Relaxed structures from a DFT study of the aqueous cleavage of the Si-O bond of Si(OSiH3)F2-OSiH3 (a cluster model of SiO2) by acetic acid; 3 further explicit waters

They can include metastable forms and fragments. Learned potentials proposed many of the starting structures.

The reactants' complex (2 C, 2 F, 16 H, 7 O and 3 Si atoms, singlet), relaxed in B3LYP-D4 in a continuum of water:
30
pbc="F F F"
F 1.545 2.327 2.034
Si 1.159 1.078 1.114
F 0.533 0.013 2.124
O 0.081 1.528 0.036
Si -1.027 2.578 -0.61
O 2.494 0.491 0.479
Si 3.503 -0.73 -0.007
O -1.476 -0.796 -1.528
C -0.264 -0.94 -1.688
C 0.489 -0.366 -2.851
O 0.498 -1.605 -0.84
O -2.608 -0.758 0.985
O -0.74 -2.74 1.166
O -2.206 1.587 2.475
H -0.974 3.854 0.139
H -0.645 2.801 -2.021
H -2.375 1.986 -0.536
H 4.871 -0.343 0.406
H 3.114 -1.993 0.655
H 3.439 -0.857 -1.477
H -0.019 -2.021 -0.07
H 1.074 -1.155 -3.346
H -0.201 0.103 -3.562
H 1.201 0.384 -2.475
H -1.485 -2.108 1.311
H -2.285 -0.735 0.053
H -0.19 -2.674 1.962
H -3.547 -0.991 0.929
H -2.331 0.771 1.942
H -1.627 1.314 3.201

The products' complex (2 C, 2 F, 16 H, 7 O and 3 Si atoms, singlet), relaxed in B3LYP-D4 in a continuum of water:
30
pbc="F F F"
F 3.124 0.414 0.587
Si 1.546 0.37 0.186
F 1.923 0.951 -1.368
O 0.948 -1.034 -0.429
Si 0.493 -2.508 0.163
O -1.661 0.755 -2.369
Si -2.536 -0.344 -1.467
O -0.259 1.123 2.805
C 0.452 0.105 2.862
C 0.459 -0.8 4.061
O 1.242 -0.263 1.895
O -0.74 2.864 -1.303
O 0.548 -0.055 -3.5
O 0.595 1.714 0.45
H -0.704 -2.391 1.027
H 1.599 -3.137 0.923
H 0.166 -3.35 -1.01
H -2.314 -0.082 -0.026
H -2.094 -1.715 -1.81
H -3.971 -0.168 -1.785
H -0.848 0.419 -2.869
H 1.485 -0.875 4.453
H 0.153 -1.81 3.749
H -0.216 -0.426 4.84
H -1.165 2.058 -1.797
H -0.125 2.431 -0.558
H 1.165 0.271 -2.811
H 0.773 0.439 -4.304
H 0.133 1.706 1.339
H -0.173 3.339 -1.936

An intermediate (2 C, 2 F, 16 H, 7 O and 3 Si atoms, singlet), relaxed in B3LYP-D4 in a continuum of water:
30
pbc="F F F"
F 2.835 0.04 -0.063
Si 1.221 -0.157 0.474
F 1.787 -0.372 1.99
O 0.809 1.351 -0.096
Si 1.731 2.641 -0.599
O 1.01 -1.495 -0.485
Si 2.068 -2.246 -1.533
O -2.438 0.106 1.895
C -1.201 0.257 1.925
C -0.566 1.151 2.952
O -0.463 -0.378 1.067
O -1.528 -2.665 -0.713
O -1.677 1.297 -1.506
O -3.049 -0.629 -0.478
H 2.732 2.995 0.434
H 2.404 2.346 -1.884
H 0.786 3.766 -0.785
H 2.482 -1.326 -2.616
H 3.251 -2.764 -0.811
H 1.307 -3.377 -2.111
H -2.894 -0.404 0.515
H -1.336 1.686 3.518
H 0.109 1.869 2.465
H 0.043 0.54 3.635
H -1.507 -3.093 -1.583
H -0.637 -2.259 -0.593
H -0.845 1.318 -0.985
H -1.398 1.162 -2.426
H -2.549 0.121 -0.967
H -2.49 -1.48 -0.636

A reactant or product on its own (2 C, 2 F, 6 H, 3 O and 2 Si atoms, singlet), relaxed in B3LYP-D4 in a continuum of water:
15
pbc="F F F"
C 1.547 1.838 1.68
C 1.436 0.384 1.368
O 2.091 -0.514 1.851
O 0.478 0.12 0.433
Si 0.066 -1.355 -0.162
F 1.338 -2.04 -0.824
F -0.382 -2.308 1.028
O -1.094 -1.192 -1.218
Si -2.291 -0.519 -2.153
H 0.572 2.204 2.039
H 1.781 2.387 0.755
H 2.323 2.009 2.434
H -1.937 -0.746 -3.569
H -2.365 0.927 -1.851
H -3.561 -1.195 -1.812
